Relaxed structures: R-3c LaAlO3(10-14) on P41212 MgAs4(103)

3 cells of LaAlO3(10-14) on 1 of MgAs4(103), with [1-210] along [010]; the film is strained by +0.9% and −0.1% in the plane and +0.0% along its normal. The learned potential PET-MAD placed the film on the substrate, for up to three pairs of terminations. DFT then relaxed up to 6 Å on each side of the interface, with the rest of the substrate held and the rest of the film rigid, and the same atoms of each slab alone.

The strained slab of R-3c LaAlO3(10-14) alone (42 Al, 42 La and 126 O atoms), relaxed in r2SCAN+rVV10:
210
Lattice="5.4005 0 0 0 22.6622 0 0 0 32" pbc="T T F"
O 4.702 2.198 6.981
O 2.671 5.975 6.98
O 4.702 9.752 6.981
O 2.671 13.529 6.981
O 4.702 17.306 6.981
O 2.671 21.083 6.981
La 3.679 0.328 7.912
La 3.694 4.105 7.912
La 3.679 7.882 7.912
La 3.694 11.659 7.912
La 3.679 15.436 7.912
La 3.694 19.213 7.912
O 1.024 0.325 7.952
O 0.949 4.102 7.953
O 1.025 7.879 7.952
O 0.949 11.657 7.952
O 1.024 15.433 7.952
O 0.949 19.21 7.952
Al 0.768 2.208 8.061
Al 1.205 5.985 8.061
Al 0.768 9.762 8.061
Al 1.205 13.539 8.061
Al 0.768 17.316 8.061
Al 1.205 21.093 8.061
O 2.446 2.246 9.057
O 4.927 6.023 9.056
O 2.446 9.8 9.057
O 4.927 13.577 9.057
O 2.446 17.354 9.057
O 4.927 21.131 9.056
O 5.192 2.166 9.572
O 2.181 5.944 9.572
O 5.192 9.72 9.572
O 2.181 13.498 9.572
O 5.192 17.274 9.572
O 2.181 21.052 9.572
O 3.602 0.317 10.636
O 3.772 4.094 10.636
O 3.602 7.871 10.636
O 3.772 11.648 10.636
O 3.602 15.425 10.636
O 3.772 19.202 10.636
La 0.996 0.322 10.667
Al 3.689 2.204 10.652
La 0.977 4.099 10.667
Al 3.684 5.981 10.652
La 0.996 7.876 10.667
Al 3.689 9.758 10.652
La 0.977 11.653 10.667
Al 3.684 13.535 10.652
La 0.996 15.431 10.667
Al 3.689 17.312 10.652
La 0.977 19.207 10.667
Al 3.684 21.089 10.652
O 2.213 2.276 11.852
O 5.161 6.053 11.852
O 2.213 9.83 11.852
O 5.161 13.607 11.852
O 2.213 17.384 11.852
O 5.161 21.161 11.852
O 4.899 2.122 12.136
O 2.475 5.899 12.136
O 4.899 9.676 12.136
O 2.475 13.453 12.136
O 4.899 17.23 12.136
O 2.475 21.007 12.136
O 1.135 0.309 13.33
La 3.684 0.309 13.33
Al 0.987 2.198 13.33
O 0.838 4.086 13.33
La 3.69 4.086 13.33
Al 0.986 5.974 13.331
O 1.135 7.863 13.33
La 3.684 7.863 13.33
Al 0.987 9.752 13.33
O 0.838 11.64 13.33
La 3.69 11.64 13.33
Al 0.986 13.528 13.331
O 1.135 15.417 13.33
La 3.684 15.417 13.33
Al 0.987 17.306 13.33
O 0.838 19.194 13.33
La 3.69 19.194 13.33
Al 0.986 21.082 13.331
O 2.414 2.294 14.588
O 4.959 6.071 14.588
O 2.414 9.848 14.588
O 4.959 13.625 14.588
O 2.414 17.402 14.588
O 4.959 21.179 14.588
O 5.115 2.094 14.742
O 2.259 5.871 14.743
O 5.115 9.648 14.742
O 2.259 13.425 14.743
O 5.115 17.203 14.742
O 2.259 20.979 14.743
La 0.99 0.302 16
O 3.538 0.302 15.999
Al 3.687 2.19 16
La 0.984 4.079 15.999
O 3.835 4.079 16
Al 3.687 5.968 16
La 0.99 7.856 16
O 3.538 7.856 15.999
Al 3.687 9.744 16
La 0.984 11.633 15.999
O 3.835 11.633 16
Al 3.687 13.522 16
La 0.99 15.41 16
O 3.538 15.41 15.999
Al 3.687 17.298 16
La 0.984 19.187 15.999
O 3.835 19.187 16
Al 3.687 21.076 16
O 2.259 2.287 17.258
O 5.114 6.064 17.258
O 2.259 9.841 17.258
O 5.114 13.618 17.258
O 2.259 17.395 17.258
O 5.114 21.172 17.258
O 4.959 2.087 17.412
O 2.415 5.864 17.411
O 4.959 9.641 17.412
O 2.415 13.418 17.411
O 4.959 17.195 17.412
O 2.415 20.972 17.411
O 1.135 0.295 18.669
La 3.684 0.294 18.669
Al 0.987 2.183 18.669
O 0.838 4.072 18.668
La 3.69 4.071 18.669
Al 0.986 5.96 18.669
O 1.135 7.849 18.669
La 3.684 7.848 18.669
Al 0.987 9.737 18.669
O 0.838 11.626 18.668
La 3.69 11.626 18.669
Al 0.986 13.514 18.669
O 1.135 15.403 18.669
La 3.684 15.403 18.669
Al 0.987 17.291 18.669
O 0.838 19.18 18.668
La 3.69 19.18 18.669
Al 0.986 21.068 18.669
O 2.472 2.261 19.858
O 4.901 6.036 19.859
O 2.472 9.815 19.858
O 4.901 13.59 19.859
O 2.472 17.369 19.858
O 4.901 21.144 19.859
O 5.155 2.107 20.131
O 2.219 5.883 20.13
O 5.155 9.661 20.131
O 2.219 13.437 20.13
O 5.155 17.215 20.131
O 2.219 20.991 20.13
La 0.997 0.283 21.321
O 3.599 0.289 21.346
Al 3.687 2.178 21.34
La 0.975 4.061 21.32
O 3.776 4.064 21.348
Al 3.686 5.955 21.339
La 0.997 7.838 21.321
O 3.599 7.843 21.346
Al 3.687 9.732 21.34
La 0.975 11.615 21.32
O 3.776 11.618 21.348
Al 3.686 13.509 21.339
La 0.997 15.392 21.321
O 3.599 15.397 21.346
Al 3.687 17.286 21.34
La 0.975 19.169 21.32
O 3.776 19.172 21.348
Al 3.686 21.063 21.339
O 2.186 2.222 22.42
O 5.186 6 22.42
O 2.186 9.776 22.42
O 5.186 13.554 22.42
O 2.186 17.33 22.42
O 5.186 21.108 22.42
O 4.931 2.132 22.924
O 2.44 5.91 22.918
O 4.931 9.686 22.924
O 2.44 13.464 22.918
O 4.931 17.24 22.924
O 2.44 21.018 22.918
Al 1.205 2.174 23.93
Al 0.768 5.952 23.93
Al 1.205 9.728 23.93
Al 0.768 13.506 23.93
Al 1.205 17.282 23.93
Al 0.768 21.06 23.93
O 1.034 0.277 24.046
O 0.94 4.057 24.044
O 1.034 7.832 24.046
O 0.94 11.611 24.044
O 1.034 15.386 24.046
O 0.94 19.165 24.044
La 3.676 0.274 24.066
La 3.698 4.053 24.066
La 3.676 7.828 24.066
La 3.698 11.607 24.066
La 3.676 15.382 24.066
La 3.698 19.162 24.066
O 2.679 2.189 25.013
O 4.691 5.965 25.01
O 2.679 9.743 25.013
O 4.691 13.519 25.01
O 2.679 17.297 25.013
O 4.691 21.073 25.01

The interface (42 Al, 96 As, 42 La, 24 Mg and 126 O atoms), relaxed in r2SCAN+rVV10:
330
Lattice="5.4005 0 0 0 22.6622 0 0 0 56" pbc="T T F"
As 2.782 16.488 7.517
As 3.075 12.935 7.793
As 4.81 11.225 7.936
As 4.472 14.957 7.896
As 3.591 18.64 7.899
As 3.206 22.645 7.918
As 2.389 2.162 8.402
As 2.865 6.36 8.42
Mg 3.621 8.895 8.745
Mg 1.749 20.587 8.976
As 0.123 18.441 9.285
Mg 4.145 4.204 9.385
As 5.04 22.511 9.548
Mg 0.949 15.83 9.675
As 0.529 2.094 9.881
As 1.105 6.03 9.987
As 2.076 13.365 9.982
As 0.266 11.731 10.143
As 1.655 9.722 10.346
As 5.314 8.077 10.541
As 2.676 20.332 11.396
As 4.528 18.8 11.52
As 3.059 16.806 11.598
As 3.682 22.507 11.619
As 3.204 3.825 11.813
As 4.817 15.145 11.76
Mg 3.723 12.685 12.056
As 2.324 6.035 12.181
As 2.822 10.158 12.418
Mg 1.604 1.761 12.484
Mg 4.334 7.981 13.044
As 0.124 22.25 13.147
As 5.04 3.716 13.37
Mg 1.066 19.718 13.441
As 0.538 5.922 13.801
As 2.162 17.253 13.801
As 0.946 9.928 13.905
As 0.361 15.625 13.935
As 1.754 13.585 14.028
As 5.277 12.079 14.282
As 2.577 1.518 15.034
As 4.455 0.012 15.289
As 3.646 3.669 15.412
As 3.061 20.635 15.381
As 3.238 7.676 15.516
As 4.862 19.007 15.516
As 2.34 9.882 15.946
Mg 3.766 16.542 15.876
As 2.824 14.01 16.17
Mg 1.634 5.617 16.273
Mg 4.334 11.842 16.82
As 0.124 3.448 16.923
As 5.04 7.577 17.146
Mg 1.066 0.917 17.217
As 0.538 9.783 17.577
As 2.162 21.114 17.577
As 0.946 13.789 17.681
As 0.361 19.486 17.712
As 1.754 17.446 17.804
As 5.277 15.94 18.058
As 2.577 5.379 18.811
As 4.455 3.873 19.065
As 3.061 1.833 19.157
As 3.646 7.53 19.188
As 4.862 0.206 19.292
As 3.238 11.536 19.292
As 2.34 13.742 19.723
Mg 3.766 20.403 19.652
As 2.824 17.871 19.946
Mg 1.634 9.478 20.049
Mg 4.334 15.703 20.596
As 0.124 7.309 20.699
As 5.04 11.438 20.922
Mg 1.066 4.777 20.993
As 2.162 2.313 21.353
As 0.538 13.644 21.353
As 0.361 0.685 21.488
As 0.946 17.65 21.457
As 1.754 21.307 21.58
As 5.277 19.801 21.834
As 2.577 9.24 22.587
As 4.455 7.734 22.841
As 3.061 5.694 22.933
As 3.646 11.391 22.964
As 4.862 4.067 23.068
As 3.238 15.397 23.068
Mg 3.766 1.602 23.428
As 2.34 17.603 23.499
As 2.824 21.732 23.722
Mg 1.634 13.339 23.825
Mg 4.319 19.611 24.419
As 0.102 11.244 24.491
Mg 1.055 8.756 24.701
As 5.029 15.312 24.699
As 2.091 6.235 25.052
As 0.484 17.528 25.077
As 0.435 4.495 25.201
As 1.803 2.429 25.254
As 0.975 21.448 25.363
As 5.348 0.97 25.755
As 2.614 13.155 26.323
As 4.757 8.069 26.569
As 2.997 9.747 26.707
As 4.5 11.693 26.668
Mg 3.898 5.546 26.832
As 3.688 15.26 26.781
As 3.114 3.063 27.208
As 3.026 19.076 27.303
Mg 1.504 16.863 27.401
As 2.142 21.368 27.625
Mg 4.968 1.632 28.458
As 1.878 6.554 28.581
As 5.263 15.108 28.602
As 5.081 18.904 28.57
As 0.282 8.422 28.739
Mg 1.5 13.021 28.677
As 0.085 5.066 28.875
As 1.98 10.188 28.886
As 1.618 3.115 29.002
As 0.043 21.339 28.969
O 2.414 13.875 30.266
O 4.801 18.008 30.258
O 4.652 2.459 30.376
O 2.436 6.467 30.356
O 4.749 10.307 30.535
O 2.731 21.529 30.504
La 3.656 15.805 31.279
La 3.591 4.405 31.426
La 3.675 8.371 31.379
La 3.648 12.057 31.429
O 0.911 15.924 31.36
Al 1.129 21.496 31.424
O 0.917 0.705 31.533
La 3.638 0.674 31.544
Al 0.783 2.568 31.529
Al 1.095 14.008 31.532
La 3.626 19.705 31.526
Al 1.011 6.374 31.596
O 0.855 8.294 31.594
Al 0.813 10.215 31.589
O 0.981 12.12 31.565
Al 0.817 17.767 31.573
O 1.134 19.572 31.56
O 1.011 4.471 31.686
O 4.876 14.03 32.513
O 4.82 6.348 32.575
O 2.442 10.163 32.6
O 2.412 17.596 32.613
O 2.374 2.52 32.686
O 4.917 21.424 32.695
O 2.21 14.139 32.927
O 5.062 17.773 32.915
O 5.062 2.645 32.959
O 2.166 6.465 32.964
O 2.169 21.558 33.001
O 5.172 10.257 33.067
La 0.938 0.725 34.141
O 3.531 4.511 34.128
Al 3.607 6.409 34.12
O 3.743 8.309 34.133
Al 3.68 10.198 34.148
O 3.545 12.117 34.077
Al 3.614 14.005 34.135
Al 3.664 17.72 34.137
O 3.515 19.605 34.145
O 3.752 0.72 34.187
Al 3.658 2.622 34.163
La 0.939 4.486 34.163
La 0.942 8.284 34.16
La 0.959 12.087 34.179
La 0.939 15.885 34.163
O 3.792 15.854 34.199
La 0.941 19.663 34.168
Al 3.609 21.505 34.179
O 5.023 6.331 35.427
O 2.246 10.135 35.422
O 5.028 13.866 35.424
O 2.27 17.643 35.45
O 2.271 2.546 35.466
O 4.964 2.732 35.522
O 2.33 6.509 35.525
O 2.314 14.058 35.507
O 4.983 17.849 35.501
O 5.003 21.408 35.472
O 2.311 21.593 35.534
O 4.924 10.315 35.56
O 0.791 0.749 36.824
La 3.643 0.748 36.825
Al 0.94 2.637 36.825
O 1.088 4.526 36.824
La 3.637 4.526 36.824
Al 0.94 6.414 36.825
O 0.791 8.303 36.824
La 3.643 8.303 36.825
Al 0.94 10.191 36.825
O 1.088 12.08 36.824
La 3.637 12.079 36.824
Al 0.94 13.969 36.825
O 0.791 15.857 36.824
La 3.643 15.857 36.825
Al 0.94 17.745 36.825
O 1.088 19.634 36.824
La 3.637 19.634 36.824
Al 0.94 21.523 36.825
O 4.912 2.734 38.082
O 2.367 6.511 38.082
O 4.912 10.288 38.082
O 2.367 14.065 38.082
O 4.912 17.842 38.082
O 2.367 21.619 38.082
O 2.212 2.534 38.237
O 5.069 6.311 38.236
O 2.212 10.088 38.237
O 5.069 13.865 38.236
O 2.212 17.642 38.237
O 5.069 21.419 38.236
La 0.937 0.741 39.494
O 3.788 0.742 39.494
Al 3.64 2.63 39.494
La 0.943 4.518 39.494
O 3.491 4.519 39.493
Al 3.64 6.407 39.494
La 0.937 8.295 39.494
O 3.788 8.296 39.494
Al 3.64 10.184 39.494
La 0.943 12.072 39.494
O 3.491 12.073 39.493
Al 3.64 13.961 39.494
La 0.937 15.849 39.494
O 3.788 15.85 39.494
Al 3.64 17.738 39.494
La 0.943 19.626 39.494
O 3.491 19.627 39.493
Al 3.64 21.515 39.494
O 5.068 2.727 40.752
O 2.212 6.503 40.752
O 5.068 10.281 40.752
O 2.212 14.058 40.752
O 5.068 17.835 40.752
O 2.212 21.612 40.752
O 2.368 2.527 40.905
O 4.912 6.304 40.906
O 2.368 10.081 40.905
O 4.912 13.858 40.906
O 2.368 17.635 40.905
O 4.912 21.412 40.906
O 0.791 0.735 42.162
La 3.643 0.734 42.163
Al 0.94 2.623 42.163
O 1.088 4.511 42.163
La 3.637 4.511 42.163
Al 0.94 6.4 42.163
O 0.791 8.289 42.162
La 3.643 8.288 42.163
Al 0.94 10.177 42.163
O 1.088 12.066 42.163
La 3.637 12.065 42.163
Al 0.94 13.954 42.163
O 0.791 15.843 42.162
La 3.643 15.842 42.163
Al 0.94 17.731 42.163
O 1.088 19.62 42.163
La 3.637 19.619 42.163
Al 0.94 21.508 42.163
O 2.343 2.534 43.434
O 4.939 6.312 43.436
O 2.343 10.089 43.434
O 4.939 13.866 43.436
O 2.343 17.643 43.434
O 4.939 21.42 43.436
O 5.029 2.711 43.544
O 2.252 6.489 43.542
O 5.029 10.265 43.544
O 2.252 14.043 43.542
O 5.029 17.819 43.544
O 2.252 21.597 43.542
La 0.934 0.731 44.819
O 3.749 0.74 44.841
Al 3.622 2.626 44.834
La 0.945 4.508 44.818
O 3.533 4.517 44.841
Al 3.658 6.403 44.833
La 0.934 8.285 44.819
O 3.749 8.294 44.841
Al 3.622 10.18 44.834
La 0.945 12.062 44.818
O 3.533 12.071 44.841
Al 3.658 13.957 44.833
La 0.934 15.839 44.819
O 3.749 15.848 44.841
Al 3.622 17.734 44.834
La 0.945 19.616 44.818
O 3.533 19.625 44.841
Al 3.658 21.511 44.833
O 2.16 2.568 45.954
O 5.119 6.345 45.955
O 2.16 10.122 45.954
O 5.119 13.899 45.955
O 2.16 17.677 45.954
O 5.119 21.453 45.955
O 4.91 2.688 46.386
O 2.369 6.465 46.38
O 4.91 10.242 46.386
O 2.369 14.019 46.38
O 4.91 17.796 46.386
O 2.369 21.573 46.38
Al 1.168 2.628 47.446
Al 0.712 6.406 47.445
Al 1.168 10.182 47.446
Al 0.712 13.96 47.445
Al 1.168 17.737 47.446
Al 0.712 21.514 47.445
O 0.881 0.75 47.564
La 3.654 0.751 47.557
O 1 4.53 47.563
La 3.625 4.531 47.557
O 0.881 8.304 47.564
La 3.654 8.306 47.557
O 1 12.084 47.563
La 3.625 12.085 47.557
O 0.881 15.858 47.564
La 3.654 15.86 47.557
O 1 19.638 47.563
La 3.625 19.639 47.557
O 2.65 2.612 48.524
O 4.627 6.388 48.522
O 2.65 10.166 48.524
O 4.627 13.942 48.522
O 2.65 17.72 48.524
O 4.627 21.497 48.522

The strained slab of R-3c LaAlO3(10-14) alone (42 Al, 42 La and 126 O atoms), relaxed in r2SCAN+rVV10:
210
Lattice="5.4005 0 0 0 22.6622 0 0 0 32" pbc="T T F"
O 4.633 2.659 6.964
O 2.638 6.436 6.964
O 4.635 10.214 6.965
O 2.638 13.99 6.964
O 4.633 17.768 6.965
O 2.636 21.545 6.964
La 3.645 0.747 7.916
O 0.886 0.75 7.93
O 0.985 4.527 7.929
La 3.626 4.524 7.916
O 0.886 8.304 7.93
La 3.646 8.3 7.916
O 0.985 12.081 7.931
La 3.626 12.078 7.916
O 0.887 15.858 7.929
La 3.645 15.855 7.916
O 0.986 19.635 7.93
La 3.625 19.632 7.916
Al 0.707 2.647 8.041
Al 1.164 6.424 8.041
Al 0.707 10.201 8.041
Al 1.164 13.978 8.041
Al 0.707 17.755 8.041
Al 1.163 21.532 8.041
O 2.371 2.595 9.09
O 4.901 6.372 9.089
O 2.371 10.149 9.089
O 4.901 13.927 9.089
O 2.37 17.702 9.091
O 4.901 21.48 9.088
O 5.12 2.703 9.531
O 2.151 6.479 9.531
O 5.121 10.256 9.531
O 2.151 14.035 9.531
O 5.12 17.81 9.531
O 2.15 21.588 9.531
O 3.743 0.76 10.637
O 3.529 4.537 10.638
O 3.742 8.314 10.637
O 3.53 12.091 10.636
O 3.743 15.868 10.639
O 3.53 19.645 10.637
La 0.93 0.763 10.665
Al 3.658 2.651 10.653
La 0.94 4.539 10.665
Al 3.613 6.428 10.653
La 0.93 8.316 10.665
Al 3.658 10.205 10.652
La 0.941 12.094 10.665
Al 3.614 13.982 10.653
La 0.93 15.871 10.665
Al 3.658 17.759 10.653
La 0.94 19.647 10.665
Al 3.613 21.536 10.653
O 2.244 2.565 11.936
O 5.028 6.343 11.936
O 2.244 10.12 11.936
O 5.028 13.896 11.936
O 2.244 17.674 11.937
O 5.028 21.451 11.935
O 4.935 2.747 12.051
O 2.337 6.524 12.051
O 4.934 10.301 12.052
O 2.337 14.077 12.051
O 4.935 17.855 12.051
O 2.338 21.632 12.052
O 0.787 0.765 13.33
La 3.639 0.765 13.331
Al 0.935 2.653 13.331
O 1.084 4.542 13.331
La 3.633 4.542 13.331
Al 0.936 6.431 13.331
O 0.787 8.319 13.33
La 3.639 8.319 13.331
Al 0.935 10.207 13.331
O 1.084 12.096 13.331
La 3.633 12.096 13.331
Al 0.936 13.985 13.331
O 0.787 15.873 13.33
La 3.639 15.873 13.331
Al 0.935 17.762 13.331
La 3.633 19.65 13.331
O 1.084 19.65 13.331
Al 0.936 21.539 13.331
O 4.908 2.75 14.589
O 2.363 6.527 14.589
O 4.908 10.304 14.589
O 2.363 14.081 14.589
O 4.908 17.858 14.589
O 2.363 21.636 14.589
O 2.208 2.55 14.743
O 5.064 6.328 14.742
O 2.208 10.104 14.743
O 5.064 13.882 14.742
O 2.208 17.658 14.743
O 5.064 21.436 14.742
La 0.933 0.758 16
O 3.784 0.758 16
Al 3.636 2.647 16
La 0.939 4.535 16
O 3.487 4.535 15.999
Al 3.636 6.423 16
La 0.933 8.312 16
O 3.784 8.312 16
Al 3.636 10.201 16
La 0.939 12.089 16
O 3.487 12.089 15.999
Al 3.636 13.977 16
La 0.933 15.866 16
O 3.784 15.866 16
Al 3.636 17.755 16
La 0.939 19.643 16
O 3.487 19.643 15.999
Al 3.636 21.531 16
O 5.063 2.743 17.258
O 2.208 6.52 17.258
O 5.063 10.297 17.258
O 2.208 14.074 17.258
O 5.063 17.851 17.258
O 2.208 21.628 17.258
O 2.364 2.543 17.412
O 4.908 6.32 17.413
O 2.364 10.097 17.412
O 4.908 13.874 17.413
O 2.364 17.651 17.412
O 4.908 21.428 17.413
O 0.787 0.751 18.669
La 3.639 0.75 18.669
Al 0.935 2.639 18.669
O 1.084 4.528 18.669
La 3.633 4.527 18.669
Al 0.936 6.417 18.669
O 0.787 8.305 18.669
La 3.639 8.305 18.669
Al 0.935 10.193 18.669
O 1.084 12.082 18.669
La 3.633 12.082 18.669
Al 0.936 13.97 18.669
O 0.787 15.859 18.669
La 3.639 15.859 18.669
Al 0.935 17.747 18.669
O 1.084 19.636 18.669
La 3.633 19.636 18.669
Al 0.936 21.525 18.669
O 2.339 2.551 19.941
O 4.934 6.328 19.942
O 2.339 10.105 19.941
O 4.934 13.882 19.942
O 2.339 17.659 19.941
O 4.934 21.436 19.942
O 2.248 6.505 20.048
O 2.248 14.059 20.048
O 2.248 21.613 20.048
O 5.025 2.727 20.05
O 5.025 10.281 20.05
O 5.025 17.835 20.05
La 0.929 0.748 21.325
O 3.745 0.757 21.347
Al 3.618 2.643 21.341
La 0.94 4.525 21.325
O 3.528 4.533 21.347
Al 3.654 6.419 21.34
La 0.929 8.302 21.325
O 3.745 8.311 21.347
Al 3.618 10.197 21.341
La 0.94 12.079 21.325
O 3.528 12.087 21.347
Al 3.654 13.973 21.34
La 0.929 15.856 21.325
O 3.745 15.865 21.347
Al 3.618 17.751 21.341
La 0.94 19.633 21.325
O 3.528 19.641 21.347
Al 3.654 21.527 21.34
O 2.155 2.585 22.46
O 5.115 6.361 22.461
O 2.155 10.139 22.46
O 5.115 13.915 22.461
O 2.155 17.693 22.46
O 5.115 21.469 22.461
O 4.906 2.704 22.892
O 2.364 6.481 22.887
O 4.906 10.258 22.892
O 2.364 14.035 22.887
O 4.906 17.812 22.892
O 2.364 21.589 22.887
Al 1.164 2.645 23.952
Al 0.708 6.423 23.951
Al 1.164 10.199 23.952
Al 0.708 13.976 23.951
Al 1.164 17.753 23.952
Al 0.708 21.531 23.951
O 0.877 0.766 24.07
La 3.649 0.768 24.063
O 0.995 4.546 24.069
La 3.621 4.547 24.064
O 0.877 8.321 24.07
La 3.649 8.322 24.063
O 0.995 12.1 24.069
La 3.621 12.101 24.064
O 0.877 15.875 24.07
La 3.649 15.876 24.063
O 0.995 19.654 24.069
La 3.621 19.655 24.064
O 2.646 2.628 25.031
O 4.623 6.405 25.028
O 2.646 10.183 25.031
O 4.623 13.959 25.028
O 2.646 17.737 25.031
O 4.623 21.513 25.028
